Relaxed point defects in Li2HfI6 (R-3)

Each is one defect in a periodic cell, named by the atoms that it adds and removes. Nearby atoms may have rearranged, and its site needn't be the most stable one. Unless it was free, the lattice is the bulk crystal's, which may come from another functional.

Te in place of one I atom (Hf6I35Li12Te, charge -1), loosely relaxed in r2SCAN+rVV10:
54
Lattice="3.5978 10.3859 -6.7863 10.7933 2.0772 6.7863 10.7933 -2.0772 -6.7863" pbc="T T T"
I 13.215 6.276 -11.905
I 11.939 8.378 -8.468
I 19.144 8.374 -8.456
I 12.081 4.156 -8.443
I 15.555 6.143 -8.45
Li 10.763 1.861 -6.762
Hf 7.201 4.146 -6.785
Hf 14.376 4.137 -6.793
Li 10.768 6.23 -6.791
Li 17.981 6.238 -6.785
Li 7.074 8.338 -6.838
Li 14.395 8.314 -6.819
Li 21.654 8.359 -6.8
Hf 10.692 -1.893 -6.623
I 9.626 8.393 -5.15
I 6.039 2.151 -5.137
I 13.249 2.165 -5.109
I 9.512 4.14 -5.14
I 16.704 4.149 -5.132
I 6.058 6.135 -5.111
I 13.243 6.162 -5.136
I 20.442 6.156 -5.137
I 16.814 8.389 -5.137
I 5.944 10.361 -5.111
I 13.103 10.365 -5.143
I 20.283 10.357 -5.119
Te 9.644 -0.07 -5.041
I 4.906 0.024 -1.689
I 12.102 0.005 -1.666
I 19.277 0.002 -1.688
I 8.356 2 -1.658
I 15.564 1.988 -1.659
I 4.743 4.215 -1.661
I 11.947 4.221 -1.672
I 19.129 4.245 -1.688
I 8.484 6.231 -1.668
I 15.675 6.251 -1.658
I 11.939 8.215 -1.691
I 19.137 8.237 -1.665
I 15.528 10.48 -1.626
Hf 7.198 -0.009 -0.027
Hf 14.405 -0.001 -0.008
Li 3.538 2.025 0.019
Li 18.196 1.997 0.039
Li 10.798 2.059 -0.003
Li 7.197 4.142 -0.003
Li 14.421 4.149 -0.016
Hf 10.805 6.236 -0.01
Li 14.427 8.435 -0.034
I 6.052 1.993 1.649
I 13.102 6.222 1.643
I 13.244 1.999 1.651
I 9.637 4.232 1.651
I 11.976 4.074 5.104

Te in place of one I atom (Hf6I35Li12Te, charge +1), loosely relaxed in r2SCAN+rVV10:
54
Lattice="3.5978 10.3859 -6.7863 10.7933 2.0772 6.7863 10.7933 -2.0772 -6.7863" pbc="T T T"
I 13.099 6.955 -11.71
I 12.147 4.306 -8.532
I 15.596 6.17 -8.45
I 19.066 8.382 -8.494
I 11.883 8.364 -8.311
Li 10.896 2.468 -6.942
Li 21.39 8.344 -6.892
Hf 14.431 4.188 -6.784
Li 7.296 8.27 -6.81
Li 14.387 8.312 -6.775
Hf 7.204 4.093 -6.726
Li 10.772 6.228 -6.684
Li 18.004 6.256 -6.75
I 5.956 10.358 -5.277
I 13.172 2.156 -5.19
I 6.048 2.097 -5.085
I 9.513 4.089 -5.051
I 16.714 4.123 -5.122
I 6.018 6.123 -5.136
I 13.259 6.151 -5.096
I 20.462 6.196 -5.09
I 9.625 8.403 -5.061
I 16.79 8.385 -5.127
I 20.172 10.343 -5.143
I 13.1 10.375 -5.114
Te 9.535 -0.652 -4.989
I 19.323 -0.028 -1.778
I 4.905 0.008 -1.67
I 12.031 0.012 -1.704
I 8.362 1.983 -1.652
I 15.522 1.978 -1.685
I 4.759 4.243 -1.67
I 15.767 6.101 -1.702
I 8.511 6.283 -1.65
I 11.951 4.27 -1.645
I 19.173 8.148 -1.623
I 11.997 8.297 -1.565
I 15.512 10.33 -1.642
I 19.215 4.128 -1.536
Li 14.499 7.975 -0.139
Hf 14.304 -0.001 -0.04
Li 17.928 1.945 -0.005
Li 3.713 2.1 0.014
Li 10.773 2.083 0.003
Li 14.39 4.107 0.022
Li 7.211 4.153 -0.028
Hf 10.789 6.244 0.024
Hf 7.175 0.028 0.062
I 6.05 2.04 1.697
I 13.189 2.001 1.664
I 9.635 4.267 1.681
I 13.132 6.252 1.681
I 11.963 4.233 5.043
Hf 10.953 2.174 6.482

Te in place of one I atom (Hf6I35Li12Te, charge +3), relaxed in r2SCAN+rVV10:
54
Lattice="3.5978 10.3859 -6.7863 10.7933 2.0772 6.7863 10.7933 -2.0772 -6.7863" pbc="T T T"
I 12.188 4.339 -8.523
I 15.607 6.152 -8.494
I 19.082 8.362 -8.452
I 8.474 5.925 -8.382
I 12.007 8.485 -8.256
Li 11.067 2.521 -6.865
Hf 14.458 4.21 -6.768
Li 18.005 6.183 -6.756
Li 14.481 8.118 -6.839
Li 7.457 8.22 -6.824
Hf 17.835 10.272 -6.758
Li 10.896 6.274 -6.653
Li 21.301 8.083 -6.746
Hf 7.205 4.234 -6.517
I 23.84 9.087 -5.331
I 13.217 2.161 -5.166
I 5.87 10.51 -5.164
I 16.733 4.126 -5.094
I 13.295 6.155 -5.052
I 6.039 6.257 -5.072
I 16.692 8.296 -5.105
I 9.567 4.084 -4.997
I 20.44 6.096 -5.036
I 9.613 8.434 -5.026
I 6.064 2.26 -4.852
I 20.056 10.079 -4.915
I 13.023 10.536 -4.827
I 15.775 10.251 -1.782
I 11.995 4.248 -1.68
I 4.801 4.298 -1.664
I 8.542 6.294 -1.689
I 4.915 0.014 -1.634
I 11.976 0.011 -1.629
I 15.553 1.908 -1.577
I 15.882 6.039 -1.606
I 12.029 8.304 -1.607
I 8.381 2.024 -1.546
I 19.364 3.965 -1.472
Li 14.448 7.971 -0.145
Li 3.737 2.242 -0.035
Li 10.84 2.182 0.022
Li 7.234 4.237 -0.024
Li 14.29 4.164 0.015
Hf 10.826 6.238 -0.025
Hf 7.112 0.097 0.102
Te 19.58 1.532 0.116
Li 16.828 2.014 0.733
I 9.678 4.272 1.644
I 13.242 1.994 1.679
I 5.975 2.092 1.735
I 13.16 6.289 1.668
I 8.769 1.957 4.579
I 12.167 4.153 4.922
Hf 11.27 2.022 6.38

Te in place of one I atom (Hf6I35Li12Te, charge +2, atomic moments summing to 0.6 μB), relaxed in r2SCAN+rVV10:
54
Lattice="3.5978 10.3859 -6.7863 10.7933 2.0772 6.7863 10.7933 -2.0772 -6.7863" pbc="T T T"
I 13.115 7.103 -11.887
I 12.167 4.291 -8.5
I 15.584 6.18 -8.477
I 19.099 8.351 -8.474
I 8.431 5.941 -8.377
I 11.923 8.403 -8.41
Li 11.082 2.462 -6.804
Hf 14.464 4.214 -6.776
Li 18.013 6.212 -6.765
Li 21.429 8.225 -6.796
Li 7.369 8.306 -6.84
Li 14.356 8.252 -6.819
Hf 17.84 10.281 -6.806
Li 10.859 6.282 -6.701
Hf 7.204 4.207 -6.516
Te 9.106 -0.328 -5.99
I 5.905 10.501 -5.258
I 13.256 2.158 -5.154
I 16.746 4.129 -5.111
I 20.457 6.139 -5.065
I 6.018 6.25 -5.076
I 13.272 6.152 -5.08
I 16.71 8.302 -5.139
I 9.616 8.408 -5.082
I 13.099 10.36 -5.095
I 9.541 4.121 -4.957
I 20.08 10.164 -4.995
I 5.962 2.248 -4.89
I 15.67 10.258 -1.78
I 4.914 0.012 -1.668
I 12.001 -0.015 -1.719
I 11.975 4.24 -1.661
I 4.8 4.286 -1.661
I 8.527 6.293 -1.672
I 15.533 1.919 -1.624
I 8.377 1.999 -1.642
I 15.877 6.028 -1.623
I 12.024 8.285 -1.605
I 19.34 3.928 -1.227
Li 14.461 7.961 -0.167
Hf 7.192 0.037 0.046
Li 10.773 2.088 0.003
Li 3.747 2.159 -0.038
Li 14.304 4.133 0.022
Li 7.242 4.173 -0.025
Hf 10.806 6.228 0
Li 17.106 2.028 0.529
I 13.191 1.966 1.641
I 6.052 2.044 1.69
I 9.658 4.25 1.666
I 13.148 6.274 1.668
I 8.628 1.999 4.867
I 12.116 4.165 4.904
Hf 11.127 2.064 6.352
